Relaxed point defects in Ta5NbC4 (C2/m)

Each is one defect in a periodic cell, named by the atoms that it adds and removes. Nearby atoms may have rearranged, and its site needn't be the most stable one. Unless it was free, the lattice is the bulk crystal's, which may come from another functional.

La in place of one Nb atom (C24LaNb5Ta30), relaxed in r2SCAN:
60
Lattice="2.975 0 -12.135 8.306 -4.6665 -6.0646 -16.6121 0 12.1291" pbc="T T T"
Ta 7.25 -3.11 -11.09
C 2.577 -1.657 -10.774
Ta 4.754 -1.576 -10.076
C -0.078 0 -9.679
C 0.069 -3.117 -9.614
Nb 2.231 -3.143 -9.101
La 2.231 0 -9.101
C 4.394 -3.117 -8.588
Ta -0.292 -1.576 -8.126
C 1.886 -1.657 -7.429
Ta -2.788 -3.11 -7.112
Ta 4.053 -1.587 -7.083
Ta -2.775 0 -7.104
Ta 1.468 -3.148 -6.022
Ta 1.479 0 -6.031
Ta -1.056 -1.557 -5.025
C -5.73 -3.01 -4.709
C 1.071 -1.556 -4.567
C -5.739 0 -4.594
Ta -3.552 -3.09 -4.012
Ta 3.222 -1.548 -3.974
Ta -3.578 0 -4
C -1.401 -3.107 -3.557
C -1.409 0 -3.559
C -8.237 -1.55 -3.55
Nb 0.744 -3.102 -3.034
Nb -6.075 -1.523 -3.037
Nb 0.744 0 -3.034
C 2.888 -3.107 -2.51
C -3.912 -1.55 -2.524
Ta -8.598 -3.09 -2.062
Ta -1.735 -1.548 -2.093
Ta -8.571 0 -2.073
C 0.416 -1.556 -1.501
C -6.411 0 -1.479
C -6.42 -3.01 -1.364
Ta -4.253 -3.079 -1.019
Ta -11.094 -1.557 -1.048
Ta -4.285 0 -1.049
Ta 0.019 -3.148 -0.046
Ta -6.838 -1.519 0.043
Ta 0.009 0 -0.036
Ta -2.565 -1.587 1.016
Ta -9.375 0 1.031
C -7.235 -3.11 1.498
C -7.267 0 1.512
Ta -5.084 -3.118 2.091
Ta -5.132 0 2.094
C -9.707 -1.559 2.507
Nb -7.562 -1.564 3.031
C -5.418 -1.559 3.554
C -12.072 0 3.606
Ta -10.041 -3.118 3.971
Ta -9.992 0 3.968
C -7.857 0 4.55
C -7.89 -3.11 4.564
Ta -8.287 -1.519 6.019
Ta -10.871 -3.079 7.08
Ta -10.84 0 7.11
C -13.715 0 9.62

La in place of one C atom (C23LaNb6Ta30), relaxed in r2SCAN:
60
Lattice="2.975 0 -12.135 8.306 -4.6665 -6.0646 -16.6121 0 12.1291" pbc="T T T"
Ta 5.512 -1.611 -13.23
C 2.556 -1.556 -10.641
Ta 4.609 -1.652 -9.963
C 0.111 -3.107 -9.599
C 0.102 0 -9.594
Nb 2.254 -3.135 -9.086
C 4.407 -3.158 -8.509
Ta -0.238 -1.563 -8.117
C 1.934 -1.515 -7.58
Ta -2.794 -3.055 -7.166
Ta -2.791 0 -7.095
Ta 1.926 -2.944 -6.089
Ta -1.036 -1.567 -5.011
C -5.75 -3.111 -4.576
C 1.098 -1.592 -4.599
C -5.727 0 -4.561
Ta -3.568 0 -3.997
Ta -3.697 -3.015 -3.898
C -1.398 -3.132 -3.599
C -1.384 0 -3.559
C -8.195 -1.56 -3.534
Nb -6.052 -1.531 -3.022
Nb 0.79 -3.032 -2.912
C 2.952 -3.138 -2.535
C -3.899 -1.509 -2.445
Ta -8.544 -3.104 -2.052
Ta -1.737 -1.538 -2.058
Ta -8.53 0 -2.129
C -6.372 -3.151 -1.516
C 0.417 -1.551 -1.47
C -6.407 0 -1.418
Ta -4.203 -3.142 -1.006
Ta -4.176 0 -1.016
Ta -0.02 -3.141 0.009
Ta -6.38 -1.722 -0.025
Ta -13.517 0 0.016
La -8.184 0 0.815
Ta -10.55 0 0.933
Ta -9.342 -3.1 1.053
Ta -2.514 -1.565 1.05
C -7.208 -3.074 1.466
Ta -5.023 -3.123 2.087
Ta -4.958 0 2.105
C -9.704 -1.535 2.465
Nb -14.376 0 3.047
Nb -7.516 -1.634 3.153
C -5.354 -1.528 3.529
C -12.227 0 3.567
Ta -10.006 0 3.947
Ta -10.043 -3.129 4.006
C -7.889 -3.116 4.595
C -7.874 0 4.585
Ta -12.509 -1.525 5.059
Ta -8.326 -1.525 6.074
Ta -15.073 0 6.089
Ta -10.82 -3.101 7.115
Ta -10.821 0 7.121
Ta -13.329 -1.543 8.152
Nb -15.84 0 9.071
C -13.694 0 9.614

P in place of one Ta atom (C24Nb6PTa29), relaxed in r2SCAN:
60
Lattice="2.975 0 -12.135 8.306 -4.6665 -6.0646 -16.6121 0 12.1291" pbc="T T T"
Ta 5.502 -1.607 -13.139
Ta 2.98 -3.133 -12.117
Ta 7.237 -3.113 -11.041
C 2.577 -1.576 -10.622
Ta 4.744 -1.586 -10.024
C 6.874 -4.65 -9.552
C 0.081 -3.128 -9.626
C 0.105 -0.026 -9.585
Nb 2.246 -3.135 -9.081
Nb 2.236 -0.02 -9.079
C 4.371 -3.122 -8.557
Ta 6.525 -3.15 -8.068
Ta -0.252 -1.614 -8.104
C 1.908 -1.582 -7.523
Ta -2.884 -3.086 -7.183
Ta -2.826 -0.005 -7.087
P -0.866 -3.667 -6.129
Ta -5.331 -1.57 -6.064
Ta 1.465 -3.164 -6.006
Ta 5.779 -3.149 -5.018
Ta -1.031 -1.538 -4.955
C -5.734 -3.128 -4.56
C -5.737 -0.019 -4.567
C 1.092 -1.566 -4.541
Ta 3.232 -1.577 -3.976
Ta -3.594 -0.015 -3.971
Ta -3.56 -3.098 -3.942
C -8.22 -1.607 -3.578
C -1.428 -3.053 -3.463
Nb 0.729 -3.136 -3.011
Nb -6.065 -1.576 -3.022
Nb 0.726 -0.003 -3.013
C 2.905 -3.123 -2.492
C -3.917 -1.578 -2.494
Ta -8.547 -0.02 -2.155
Ta -8.548 -3.114 -2.057
Ta -1.755 -1.511 -1.994
C -6.402 -3.123 -1.469
C 0.418 -1.569 -1.465
C -6.399 -0.025 -1.472
Ta -4.28 -3.131 -1.021
Ta -4.278 -0.028 -1.018
Ta -6.82 -1.561 0.035
Ta -13.578 -0.021 0.045
Ta -2.515 -1.573 1.065
C -7.252 -3.119 1.492
C -7.105 -0.032 1.53
Ta -5.08 -3.123 2.063
Ta -5.014 -0.023 2.127
C -9.745 -1.592 2.516
Nb -7.607 -1.53 2.991
C -5.412 -1.559 3.552
C -12.208 -0.007 3.555
Ta -10.038 -0.013 3.922
C -7.973 -3.123 4.583
C -7.912 -0.011 4.583
Ta -12.59 -1.554 5.035
Ta -15.117 -0.005 6.085
Ta -10.83 -0.028 7.095
C -13.728 -0.028 9.602

P in place of one Nb atom (C24Nb5PTa30), relaxed in r2SCAN:
60
Lattice="2.975 0 -12.135 8.306 -4.6665 -6.0646 -16.6121 0 12.1291" pbc="T T T"
C 8.406 -4.66 -15.667
Ta 5.515 -1.565 -13.178
Ta 7.259 -3.112 -11.093
C 2.566 -4.664 -10.662
C 2.575 -1.548 -10.643
Ta 4.72 -4.656 -10.056
Ta 4.712 -1.572 -10.081
C 6.897 -4.663 -9.623
C 0.084 -3.099 -9.613
Nb 2.231 -3.075 -9.101
C 4.384 -3.099 -8.581
Ta -0.252 -4.666 -8.143
Ta -0.239 -1.539 -8.143
C 1.909 -1.544 -7.558
C 1.902 -4.664 -7.54
Ta 4.024 -4.652 -7.107
Ta -2.794 -3.112 -7.111
Ta 4.01 -1.559 -7.099
Ta -2.802 -0.008 -7.105
Ta 1.494 -0.043 -6.059
Ta 1.486 -3.134 -6.047
Ta 5.757 -3.122 -5.017
Ta -1.049 -1.557 -5.028
C 1.081 -1.572 -4.574
C -5.752 -3.194 -4.468
Ta -3.564 -3.075 -4.017
Ta 3.236 -1.558 -3.982
C -1.407 -3.116 -3.551
C -8.226 -1.555 -3.552
P -5.844 -4.317 -2.978
Nb 0.74 -3.12 -3.031
Nb -6.073 -1.495 -3.038
C -4.04 -4.654 -2.565
C 2.894 -3.121 -2.513
C -3.912 -1.54 -2.513
Ta -1.77 -4.664 -2.083
Ta -8.568 -3.116 -2.079
Ta -1.74 -1.55 -2.088
C -6.362 -3.191 -1.595
C 0.41 -1.574 -1.494
Ta -4.247 -3.087 -1.01
Ta 0 -3.138 -0.021
Ta -6.802 -1.581 -0.006
Ta -0.001 -0.042 -0.009
Ta -2.534 -4.659 1.041
Ta -9.355 -0.003 1.034
Ta -2.51 -1.528 1.066
C -7.219 -3.121 1.463
C -7.229 -0.025 1.475
Ta -5.066 -3.113 2.08
Ta -5.093 -0.004 2.086
C -9.723 -1.553 2.51
Nb -7.559 -4.663 3.029
Nb -7.569 -1.564 3.032
C -5.406 -1.56 3.555
Ta -10.051 -3.108 3.983
C -7.902 -3.119 4.598
C -7.917 -0.023 4.578
Ta -8.311 -1.575 6.068
C -13.708 -0.001 9.62

P in place of one C atom (C23Nb6PTa30), relaxed in r2SCAN:
60
Lattice="2.975 0 -12.135 8.306 -4.6665 -6.0646 -16.6121 0 12.1291" pbc="T T T"
Ta 2.979 -3.1 -12.134
Ta 7.263 -3.118 -11.096
C 2.561 -1.56 -10.654
Ta 4.747 -1.638 -10.12
C 0.074 -3.115 -9.619
C 0.049 0 -9.627
Nb 2.22 -3.114 -9.109
Nb 2.132 0 -9.124
C 4.387 -3.137 -8.601
Ta -0.273 -1.563 -8.15
C 1.865 -1.567 -7.554
Ta -2.797 -3.112 -7.109
Ta -2.777 0 -7.112
Ta 3.969 -1.753 -7.003
Ta 1.468 -3.114 -6.07
Ta -5.327 -1.566 -6.069
Ta 1.477 0 -6.066
Ta 5.766 -3.103 -5.023
Ta -1.043 -1.549 -5.032
C -5.745 -3.107 -4.589
C 1.079 -1.553 -4.584
C -5.748 0 -4.592
Ta -3.559 -3.029 -4.055
Ta 3.232 -1.555 -3.984
Ta -3.587 0 -4.007
C -1.383 -3.096 -3.559
C -8.232 -1.551 -3.555
C -1.404 0 -3.556
Nb 0.765 -3.096 -3.047
Nb -6.086 -1.553 -3.044
C 2.9 -3.11 -2.517
C -3.919 -1.53 -2.536
Ta -8.579 -3.103 -2.085
Ta -1.736 -1.542 -2.088
Ta -8.574 0 -2.084
C -6.441 -3.099 -1.489
C 0.416 -1.551 -1.493
C -6.431 0 -1.498
Ta -11.103 -1.554 -1.044
Ta -4.312 0 -1.031
Ta -4.337 -2.913 -0.938
Ta -6.838 -1.552 -0.006
Ta -0.002 0 0
Ta -2.54 -1.563 1.042
Ta -9.344 0 1.03
C -7.227 -3.114 1.48
C -7.222 0 1.485
Ta -5.074 -3.112 2.08
Ta -5.075 0 2.073
C -9.689 -1.571 2.506
Nb -7.541 -1.57 3.018
C -5.406 -1.556 3.548
P -12.2 0 3.672
Ta -10.042 -3.125 3.977
Ta -9.886 0 3.972
C -7.89 -3.115 4.572
C -7.836 0 4.586
Ta -10.837 0 7.11
Nb -15.865 0 9.093
C -13.717 0 9.614

Zr in place of one Ta atom (C24Nb6Ta29Zr), relaxed in r2SCAN:
60
Lattice="2.975 0 -12.135 8.306 -4.6665 -6.0646 -16.6121 0 12.1291" pbc="T T T"
Ta 3.033 -3.104 -12.114
Ta 7.258 -3.12 -11.102
C 2.561 -1.553 -10.65
Ta 4.718 -1.559 -10.047
C 0.076 -3.108 -9.624
C 0.069 0 -9.64
Nb 2.23 -3.112 -9.102
Nb 2.215 0 -9.112
C 4.384 -3.11 -8.57
Ta -0.259 -1.556 -8.165
C 1.879 -1.558 -7.558
Ta -2.783 -3.112 -7.115
Ta 3.989 -1.556 -7.101
Ta -2.756 0 -7.118
Ta 1.472 -3.113 -6.069
Ta 1.473 0 -6.074
Ta -5.273 -1.562 -6.049
Ta 5.769 -3.106 -5.039
Ta -1.048 -1.546 -5.038
C -5.745 -3.113 -4.585
C 1.074 -1.554 -4.583
C -5.741 0 -4.581
Ta -3.588 -3.108 -3.982
Ta 3.228 -1.556 -3.992
Ta -3.586 0 -3.976
C -1.408 -3.084 -3.569
C -8.23 -1.558 -3.56
C -1.408 0 -3.557
Nb 0.746 -3.11 -3.03
Nb -6.076 -1.555 -3.038
C 2.902 -3.11 -2.524
C -3.922 -1.557 -2.506
Ta -8.565 -3.111 -2.101
Ta -1.739 -1.545 -2.087
Ta -8.567 0 -2.087
C -6.427 -3.108 -1.494
C 0.418 -1.553 -1.485
C -6.416 0 -1.49
Ta -4.317 -3.111 -1.036
Ta -11.089 -1.555 -1.05
Ta -4.293 0 -1.038
Ta -6.834 -1.553 -0.004
Ta -13.62 0 -0.004
Ta -2.537 -1.56 1.025
Ta -9.366 0 1.047
C -7.232 -3.113 1.482
C -7.235 0 1.484
Ta -5.078 -3.111 2.073
Ta -5.077 0 2.067
C -9.714 -1.583 2.496
Nb -7.56 -1.557 3.035
C -5.404 -1.557 3.54
C -12.274 0 3.545
Ta -10.045 -3.121 3.978
Zr -10.061 0 4.064
C -7.888 -3.114 4.58
C -7.831 0 4.598
Ta -10.846 0 7.127
Nb -15.864 0 9.095
C -13.713 0 9.608

Zr in place of one Nb atom (C24Nb5Ta30Zr), relaxed in r2SCAN:
60
Lattice="2.975 0 -12.135 8.306 -4.6665 -6.0646 -16.6121 0 12.1291" pbc="T T T"
Ta 7.256 -3.11 -11.092
C 2.57 -1.58 -10.676
Ta 4.729 -1.563 -10.06
C 0.075 -3.114 -9.619
C 0.044 0 -9.628
Nb 2.231 -3.117 -9.101
Zr 2.231 0 -9.101
C 4.388 -3.114 -8.583
Ta -0.267 -1.563 -8.143
C 1.892 -1.58 -7.527
Ta -2.793 -3.11 -7.111
Ta -2.79 0 -7.108
Ta 1.484 -3.12 -6.054
Ta 5.764 -3.103 -5.03
Ta -1.05 -1.556 -5.027
C -5.736 -3.087 -4.611
C 1.076 -1.556 -4.577
C -5.74 0 -4.586
Ta -3.577 -3.104 -3.995
Ta 3.23 -1.554 -3.983
Ta -3.584 0 -3.991
C -1.408 -3.11 -3.554
C -8.231 -1.552 -3.555
C -1.41 0 -3.555
Nb 0.744 -3.11 -3.034
Nb -6.075 -1.55 -3.037
Nb 0.744 0 -3.034
C 2.895 -3.11 -2.513
C -3.918 -1.552 -2.519
Ta -8.573 -3.104 -2.078
Ta -1.742 -1.554 -2.084
Ta -8.565 0 -2.083
C -6.414 -3.087 -1.462
C 0.411 -1.556 -1.49
C -6.41 0 -1.487
Ta -4.276 -3.103 -1.037
Ta -11.099 -1.556 -1.046
Ta -4.284 0 -1.041
Ta 0.004 -3.12 -0.014
Ta -6.822 -1.546 0.011
Ta 0.001 0 -0.01
Ta -2.542 -1.563 1.034
Ta -9.36 0 1.034
C -7.23 -3.111 1.487
C -7.238 0 1.491
Ta -5.076 -3.113 2.081
Ta -5.085 0 2.084
C -9.714 -1.556 2.511
Nb -7.562 -1.556 3.031
C -5.411 -1.556 3.551
C -12.193 0 3.555
Ta -10.049 -3.113 3.98
Ta -10.04 0 3.977
C -7.895 -3.111 4.574
C -7.887 0 4.571
Ta -12.582 -1.563 5.027
Ta -8.302 -1.546 6.051
Ta -15.126 0 6.072
Ta -10.84 0 7.102
C -13.715 0 9.617

Zr in place of one C atom (C23Nb6Ta30Zr), relaxed in r2SCAN:
60
Lattice="2.975 0 -12.135 8.306 -4.6665 -6.0646 -16.6121 0 12.1291" pbc="T T T"
Ta 5.462 -1.637 -13.191
C 2.531 -1.563 -10.635
Ta 4.61 -1.645 -9.996
C 6.92 -4.637 -9.632
C 0.102 -3.131 -9.558
C 0.085 -0.021 -9.573
Nb 2.248 -3.149 -9.065
C 4.423 -3.163 -8.529
Ta 6.577 -3.139 -8.141
Ta -0.223 -1.589 -8.066
C 1.97 -1.52 -7.566
C 1.88 -4.637 -7.427
Ta -2.787 -3.081 -7.123
Ta -2.817 -0.017 -7.08
Ta 2.299 -2.919 -6.047
Zr 0.223 -4.041 -5.465
Ta 5.739 -3.132 -5.003
Ta -1.06 -1.51 -5.017
C -5.76 -3.113 -4.582
C 1.106 -1.657 -4.649
C -5.738 -0.016 -4.558
Ta -3.655 -3.064 -3.951
Ta -3.571 -0.009 -4.003
C -1.384 -3.142 -3.64
C -8.201 -1.59 -3.536
Nb -6.072 -4.662 -3.016
Nb -6.064 -1.561 -3.009
Nb 0.788 -3.05 -2.923
C -3.921 -4.64 -2.529
C 2.94 -3.155 -2.503
C -3.897 -1.55 -2.503
Ta -1.712 -4.649 -2.097
Ta -1.728 -1.561 -2.092
Ta -8.563 -0.053 -2.089
Ta -8.545 -3.136 -2.036
C -6.368 -3.137 -1.492
C 0.383 -1.551 -1.469
Ta -4.21 -3.117 -1.019
Ta -4.138 -0.045 -1.032
Ta -6.719 -4.66 0.027
Ta -0.027 -3.145 0.018
Ta -6.558 -1.663 -0.007
Ta -13.583 -0.001 0.002
Ta -9.309 -3.034 1.018
Ta -10.303 -0.131 0.996
Ta -2.521 -4.659 1.074
Ta -2.528 -1.584 1.078
C -7.193 -3.1 1.483
Ta -5.037 -3.127 2.111
Ta -5.001 -0.033 2.135
C -9.754 -1.577 2.536
Nb -7.543 -4.662 3.005
Nb -7.561 -1.578 3.051
C -5.383 -1.56 3.57
C -7.885 -3.103 4.564
C -7.899 -0.009 4.572
Ta -12.394 -1.484 5.033
Ta -8.337 -1.549 6.065
Ta -13.321 -1.541 8.218
C -13.711 0 9.662

Co in place of one Ta atom (C24CoNb6Ta29), relaxed in r2SCAN:
60
Lattice="2.975 0 -12.135 8.306 -4.6665 -6.0646 -16.6121 0 12.1291" pbc="T T T"
Ta 5.469 -1.548 -13.157
Ta 7.26 -3.119 -11.082
C 2.581 -1.497 -10.706
Ta 4.706 -1.542 -10.082
C 0.082 -3.11 -9.626
C 0.089 0 -9.631
Nb 2.227 -3.114 -9.078
Nb 2.232 0 -9.119
C 4.388 -3.105 -8.593
Ta -0.26 -1.554 -8.158
C 1.897 -1.556 -7.559
Ta -2.837 -3.119 -7.093
Ta -2.807 0 -7.111
Ta 1.487 -3.119 -6.067
Ta 1.487 0 -6.067
Ta -1.046 -1.548 -5.018
C -5.725 -3.17 -4.641
C 1.078 -1.556 -4.576
C -5.736 0 -4.585
Ta -3.6 -3.125 -4.017
Ta 3.235 -1.554 -3.977
Ta -3.591 0 -3.991
C -8.224 -1.556 -3.561
C -1.413 -3.105 -3.542
C -1.405 0 -3.544
Nb 0.748 -3.114 -3.057
Nb -6.079 -1.553 -3.013
C 2.893 -3.11 -2.509
C -3.918 -1.562 -2.528
Ta -8.566 -3.113 -2.093
Ta -1.731 -1.542 -2.053
Ta -8.569 0 -2.086
C -6.409 -3.11 -1.494
C -6.405 0 -1.509
C 0.394 -1.497 -1.429
Ta -4.285 -3.119 -1.053
Ta -4.259 0 -1.045
Ta 0 -3.084 0
Ta -6.819 -1.548 -0.003
Co 0 0 0
Ta -2.494 -1.548 1.022
Ta -9.378 0 1.039
C -7.228 -3.11 1.488
C -7.232 0 1.503
Ta -5.071 -3.113 2.088
Ta -5.068 0 2.08
C -9.719 -1.562 2.522
Nb -7.558 -1.553 3.007
C -12.232 0 3.538
C -5.413 -1.556 3.556
Ta -10.037 -3.125 4.011
Ta -10.046 0 3.985
C -7.912 -3.17 4.635
C -7.901 0 4.579
Ta -12.591 -1.548 5.012
Ta -8.306 -1.582 6.065
Ta -10.8 -3.119 7.087
Ta -10.83 0 7.105
Nb -15.869 0 9.113
C -13.726 0 9.625

Co in place of one Nb atom (C24CoNb5Ta30, net moment 2.6 μB), relaxed in r2SCAN:
60
Lattice="2.975 0 -12.135 8.306 -4.6665 -6.0646 -16.6121 0 12.1291" pbc="T T T"
Ta 7.248 -3.109 -11.083
C 2.579 -1.569 -10.656
Ta 4.692 -1.536 -10.034
C 0.085 -3.108 -9.635
C 0.106 0 -9.623
Nb 2.231 -3.079 -9.101
Co 2.231 0 -9.101
C 4.377 -3.108 -8.567
Ta -0.23 -1.536 -8.168
C 1.884 -1.569 -7.546
Ta -2.786 -3.109 -7.119
Ta 3.98 -1.531 -7.121
Ta -2.773 0 -7.11
Ta 1.479 0 -6.099
Ta 1.465 -3.121 -6.048
Ta -1.058 -1.557 -5.019
C -5.727 -3.098 -4.592
C 1.073 -1.553 -4.583
C -5.737 0 -4.578
Ta -3.614 -3.131 -3.969
Ta 3.233 -1.557 -3.998
Ta -3.595 0 -3.973
C -8.221 -1.558 -3.571
C -1.422 -3.11 -3.547
C -1.416 0 -3.544
Nb 0.744 -3.115 -3.034
Nb -6.075 -1.587 -3.037
Nb 0.744 0 -3.034
C 2.91 -3.11 -2.52
C -3.929 -1.558 -2.503
Ta -8.536 -3.131 -2.104
Ta -1.745 -1.557 -2.069
Ta -8.555 0 -2.1
C -6.422 -3.098 -1.482
C 0.415 -1.553 -1.484
C -6.413 0 -1.495
Ta -4.326 -3.136 -1.057
Ta -11.092 -1.557 -1.055
Ta -4.298 0 -1.037
Ta 0.023 -3.121 -0.02
Ta -6.841 -1.546 0.017
Ta -13.629 0 0.026
Ta -9.376 0 1.037
Ta -2.492 -1.531 1.054
C -7.233 -3.114 1.481
C -7.233 0 1.484
Ta -5.073 -3.109 2.066
Ta -5.078 0 2.068
C -9.728 -1.556 2.517
Nb -7.562 -1.551 3.031
C -5.396 -1.556 3.544
C -12.255 0 3.55
Ta -10.051 -3.109 3.995
Ta -10.047 0 3.993
C -7.891 -3.114 4.58
C -7.891 0 4.577
Ta -8.283 -1.546 6.045
Ta -10.798 -3.136 7.118
Ta -10.827 0 7.099
C -13.709 0 9.606

Co in place of one C atom (C23CoNb6Ta30), relaxed in r2SCAN:
60
Lattice="2.975 0 -12.135 8.306 -4.6665 -6.0646 -16.6121 0 12.1291" pbc="T T T"
Ta 3.035 -3.102 -12.136
Ta 7.233 -3.123 -11.101
C 2.598 -1.555 -10.637
Ta 4.732 -1.569 -10.045
C 0.074 -3.12 -9.68
C 0.092 0 -9.641
Nb 2.218 -3.112 -9.135
Nb 2.203 0 -9.096
C 4.382 -3.153 -8.604
Ta -0.269 -1.56 -8.192
C 1.838 -1.578 -7.559
Ta -2.762 -3.115 -7.127
Ta -2.735 0 -7.147
Ta 3.895 -1.862 -6.963
Ta 1.373 -3.122 -6.083
Ta -5.271 -1.565 -6.071
Ta 1.465 0 -6.078
Ta -1.073 -1.543 -5.036
C -5.708 -3.111 -4.572
C 1.053 -1.548 -4.591
C -5.751 0 -4.611
Ta -3.574 -3.098 -3.98
Ta 3.216 -1.562 -4.005
Ta -3.58 0 -3.989
C -8.232 -1.547 -3.615
C -1.395 -3.098 -3.546
C -1.416 0 -3.537
Nb 0.769 -3.1 -3.054
Nb -6.088 -1.554 -3.071
Nb 0.732 0 -3.034
C 2.909 -3.112 -2.546
C -3.924 -1.514 -2.539
Ta -8.573 0 -2.157
Ta -8.575 -3.106 -2.127
Ta -1.742 -1.569 -2.073
C -6.468 -3.089 -1.495
C 0.432 -1.549 -1.493
C -6.465 0 -1.51
Ta -11.068 -1.552 -1.062
Ta -4.36 0 -1.035
Ta -4.411 -2.804 -0.898
Ta -6.933 -1.544 -0.019
Ta -13.597 0 0.017
Ta -2.5 -1.548 1.024
Ta -9.399 0 1.039
C -7.253 -3.119 1.473
C -7.233 0 1.48
Ta -5.063 0 2.012
Ta -5.09 -3.104 2.06
C -9.701 -1.569 2.519
Nb -7.537 -1.566 3.01
C -5.397 -1.555 3.519
Ta -10.048 -3.098 3.992
Ta -9.864 0 3.99
Co -12.086 0 4.138
C -7.874 -3.117 4.572
C -7.785 0 4.581
Ta -10.848 0 6.994
Ta -10.806 -3.119 7.088
C -13.716 0 9.589

Ni in place of one Ta atom (C24Nb6NiTa29), relaxed in r2SCAN:
60
Lattice="2.975 0 -12.135 8.306 -4.6665 -6.0646 -16.6121 0 12.1291" pbc="T T T"
C 8.394 -4.664 -15.673
Ta 5.488 -4.664 -13.177
Ta 5.512 -1.574 -13.145
C 2.566 -4.664 -10.648
C 2.567 -1.554 -10.646
Ta 4.714 -4.664 -10.059
Ta 4.744 -1.561 -10.071
C 6.897 -4.664 -9.626
C 0.078 -3.115 -9.608
Nb 2.239 -3.111 -9.093
C 4.393 -3.105 -8.589
Ta -0.254 -4.664 -8.142
Ta 6.559 -3.145 -8.116
Ta -0.246 -1.557 -8.125
C 1.895 -4.664 -7.544
C 1.917 -1.559 -7.543
Ta 4.032 -4.664 -7.097
Ta -2.794 -3.088 -7.081
Ta -5.315 -4.664 -6.057
Ta 1.451 -3.128 -6.055
Ni -0.925 -4.664 -4.993
Ta -1.049 -1.561 -5.024
C 1.095 -4.664 -4.603
C -5.739 -3.107 -4.581
C 1.077 -1.555 -4.579
Ta 3.254 -4.664 -3.974
Ta -3.562 -3.101 -4.006
Ta 3.231 -1.551 -3.962
C -1.422 -3.112 -3.613
C -8.228 -1.547 -3.544
Nb 0.716 -3.124 -3.062
Nb -6.066 -4.664 -3.039
Nb -6.067 -1.551 -3.028
C -3.902 -4.664 -2.539
C 2.891 -3.108 -2.504
C -3.913 -1.557 -2.525
Ta -1.737 -4.664 -2.165
Ta -8.552 -3.105 -2.061
Ta -1.747 -1.517 -2.052
C 0.399 -4.664 -1.502
C -6.389 -3.103 -1.478
C 0.419 -1.559 -1.49
Ta -4.256 -3.113 -1.05
Ta -6.788 -4.664 0.006
Ta -0.022 -3.115 -0.015
Ta -6.855 -1.535 0.01
Ta -2.536 -4.664 1.037
Ta -9.355 -3.1 1.041
Ta -2.536 -1.558 1.051
C -7.229 -3.107 1.486
Ta -5.075 -3.111 2.103
C -9.728 -1.55 2.451
Nb -7.557 -4.664 3.04
Nb -7.59 -1.537 3.003
C -5.392 -4.664 3.598
C -5.415 -1.554 3.56
C -7.887 -3.102 4.575
Ta -12.562 -1.549 5.015
Ta -8.328 -1.547 6.05
Ta -10.842 -3.104 7.115

Ni in place of one Nb atom (C24Nb5NiTa30, net moment 1.8 μB), relaxed in r2SCAN:
60
Lattice="2.975 0 -12.135 8.306 -4.6665 -6.0646 -16.6121 0 12.1291" pbc="T T T"
Ta 7.249 -3.109 -11.083
C 2.574 -1.557 -10.645
Ta 4.7 -1.539 -10.039
C 0.083 -3.109 -9.633
C 0.109 0 -9.618
Nb 2.231 -3.082 -9.101
Ni 2.231 0 -9.101
C 4.379 -3.109 -8.569
Ta -0.238 -1.539 -8.163
C 1.889 -1.557 -7.557
Ta -2.787 -3.109 -7.119
Ta -2.777 0 -7.108
Ta 1.48 0 -6.092
Ta 1.467 -3.121 -6.048
Ta 5.806 -3.134 -5.01
Ta -1.057 -1.558 -5.019
C -5.732 -3.109 -4.581
C 1.073 -1.553 -4.584
C -5.738 0 -4.58
Ta -3.606 -3.127 -3.975
Ta 3.233 -1.557 -3.998
Ta -3.594 0 -3.976
C -8.223 -1.558 -3.569
C -1.42 -3.11 -3.548
C -1.415 0 -3.546
Nb 0.744 -3.113 -3.034
Nb -6.075 -1.585 -3.037
Nb 0.744 0 -3.034
C 2.907 -3.11 -2.519
C -3.927 -1.558 -2.505
Ta -8.544 -3.127 -2.099
Ta -1.745 -1.557 -2.069
Ta -8.555 0 -2.098
C -6.417 -3.109 -1.493
C 0.414 -1.553 -1.483
C -6.411 0 -1.493
Ta -4.319 -3.134 -1.058
Ta -11.093 -1.558 -1.055
Ta -4.296 0 -1.037
Ta 0.021 -3.121 -0.019
Ta -6.839 -1.546 0.016
Ta -13.63 0 0.018
Ta -9.373 0 1.035
Ta -2.5 -1.532 1.055
C -7.233 -3.113 1.48
C -7.232 0 1.482
Ta -5.073 -3.11 2.066
Ta -5.088 0 2.072
C -9.726 -1.556 2.516
Nb -7.562 -1.554 3.031
C -5.399 -1.556 3.546
C -12.258 0 3.545
Ta -10.051 -3.11 3.995
Ta -10.037 0 3.99
C -7.892 -3.113 4.581
C -7.893 0 4.58
Ta -12.625 -1.532 5.007
Ta -8.285 -1.546 6.045
Ta -10.829 0 7.098
C -13.71 0 9.608
